Relaxed structures from a DFT study of the aqueous cleavage of the Si-N bond of Si(OH)3-N(SiH3)2 (a cluster model of silicon nitride) by water (helped by ethylenediamine); 3 further explicit waters

They can include metastable forms and fragments. Learned potentials proposed many of the starting structures.

The reactants' complex (2 C, 25 H, 3 N, 7 O and 3 Si atoms, singlet), relaxed in B3LYP-D4 in a continuum of water:
40
pbc="F F F"
O -0.395 -0.678 1.514
Si 0.597 -1.117 0.272
O 0.929 0.069 -0.737
O 2.028 -1.604 0.983
N -0.16 -2.492 -0.487
Si 0.551 -3.259 -1.877
Si -1.661 -3.109 0.14
O -0.202 0.19 -3.134
N -2.461 0.916 0.988
C -2.345 1.627 -0.294
C -1.389 2.808 -0.233
N -0.003 2.431 0.163
O 3.303 0.744 1.95
O 3.188 1.437 -0.746
O 0.759 1.541 2.852
H -1.192 -0.061 1.319
H 0.332 0.697 2.593
H 1.991 -2.386 1.554
H 1.833 -2.587 -2.196
H -0.34 -3.189 -3.063
H 0.822 -4.697 -1.614
H -2.057 -4.248 -0.731
H -1.536 -3.612 1.531
H -2.748 -2.101 0.104
H -1.093 -0.171 -3.023
H 0.209 0.122 -2.224
H -2.711 1.565 1.738
H -3.225 0.239 0.933
H -3.315 2.027 -0.636
H -2.005 0.909 -1.057
H -1.335 3.269 -1.228
H -1.744 3.567 0.479
H 0.655 3.177 -0.083
H 0.105 2.272 1.185
H 3.864 0.97 -1.258
H 3.383 1.115 1.04
H 0.339 1.529 -0.298
H 2.367 0.861 -0.798
H 1.702 1.387 2.609
H 2.96 -0.157 1.771

The products' complex (2 C, 25 H, 3 N, 7 O and 3 Si atoms, singlet), relaxed in B3LYP-D4 in a continuum of water:
40
pbc="F F F"
O -2.268 -1.517 2.282
Si -1.36 -0.26 1.706
O -2.324 0.573 0.656
O -1.13 0.76 2.997
N 2.283 0.927 1.089
Si 3.629 0.142 0.364
Si 2.156 2.437 1.895
O -2.842 -1.24 -1.476
N -0.002 -0.505 -1.651
C 0.4 0.768 -2.308
C -0.675 1.841 -2.262
N -0.982 2.296 -0.899
O 0.409 -3.265 0.512
O -2.278 -3.418 0.222
O 0.003 -0.724 1.02
H -2.381 -2.26 1.647
H -2.725 -2.087 -0.992
H -0.438 0.514 3.627
H 3.204 -0.555 -0.88
H 4.264 -0.888 1.235
H 4.668 1.15 0.033
H 1.942 2.303 3.364
H 1.014 3.236 1.372
H 3.412 3.199 1.679
H -2.83 -0.567 -0.76
H 0.037 -0.486 -0.579
H -1.816 1.237 0.068
H -0.973 -0.787 -1.887
H 0.63 0.544 -3.358
H 1.323 1.114 -1.821
H -1.602 1.456 -2.718
H -0.32 2.667 -2.903
H -1.616 3.096 -0.943
H -0.134 2.637 -0.438
H 0.928 -3.292 -0.306
H 0.303 -2.284 0.728
H -2.653 -4.31 0.271
H -1.291 -3.526 0.251
H 1.419 0.342 1.106
H 0.618 -1.268 -1.944

An intermediate (2 C, 25 H, 3 N, 7 O and 3 Si atoms, singlet), relaxed in B3LYP-D4 in a continuum of water:
40
pbc="F F F"
O 2.351 0.985 0.001
Si 1.213 0.3 1.087
O -0.391 0.81 1.262
O 1.739 1.498 2.282
N 1.75 -1.073 2.075
Si 2.786 -0.752 3.427
Si 1.223 -2.67 1.658
O -1.074 2.716 -0.558
N -1.269 0.117 -1.927
C -2.481 -0.74 -1.903
C -3.281 -0.559 -0.623
N -2.484 -0.859 0.572
O 0.441 0.784 -4.155
O 1.256 2.394 -2.102
O 0.699 -0.775 -0.253
H 2.878 1.673 0.432
H -1.105 0.175 0.951
H 1.071 1.662 2.961
H 3.267 -2.065 3.945
H 2.126 -0.084 4.58
H 4.008 0.012 3.071
H 1.598 -3.58 2.777
H 1.862 -3.239 0.441
H -0.25 -2.788 1.513
H -0.837 2.144 0.217
H -1.485 3.514 -0.194
H -0.522 -0.233 -1.262
H -0.825 0.161 -2.863
H -3.106 -0.48 -2.769
H -2.149 -1.783 -2.02
H -3.626 0.485 -0.554
H -4.181 -1.194 -0.708
H -2.171 -1.834 0.558
H -3.066 -0.762 1.406
H 0.825 1.373 -3.454
H 1.128 0.124 -4.335
H 1.709 1.849 -1.414
H 0.422 2.655 -1.653
H -1.48 1.089 -1.652
H 1.433 -1.051 -0.818

An intermediate (2 C, 25 H, 3 N, 7 O and 3 Si atoms, singlet), relaxed in B3LYP-D4 in a continuum of water:
40
pbc="F F F"
O 2.293 1.949 1.12
Si 1.506 0.414 0.869
O -0.026 1.007 1.045
O 2.243 -0.367 2.156
N 0.744 -1.47 0.472
Si 0.162 -2.317 1.93
Si 1.87 -2.449 -0.518
O -0.639 2.979 -0.821
N -1.324 -1.246 -1.457
C -2.75 -1.221 -1.115
C -3.112 -0.062 -0.197
N -2.434 -0.151 1.107
O 0.326 1.146 -2.735
O 1.99 3.939 -0.715
O 2.145 0.283 -0.681
H 2.057 2.391 1.948
H -0.867 0.436 1.053
H 2.832 0.197 2.68
H -0.333 -1.371 2.946
H 1.257 -3.15 2.473
H -0.95 -3.205 1.512
H 1.494 -3.874 -0.309
H 3.263 -2.277 -0.062
H 1.696 -2.14 -1.949
H 0.204 3.485 -0.825
H -0.491 2.31 -0.112
H -0.096 -1.327 -0.179
H -1.134 -2.038 -2.073
H -3.394 -1.152 -2.012
H -3.002 -2.171 -0.614
H -2.824 0.892 -0.67
H -4.211 -0.048 -0.085
H -2.637 -1.056 1.539
H -2.825 0.547 1.744
H 0.972 0.74 -2.122
H -0.103 1.828 -2.17
H 2.156 3.236 -0.034
H 2.183 4.775 -0.266
H -1.061 -0.409 -1.987
H 2.82 0.946 -0.887
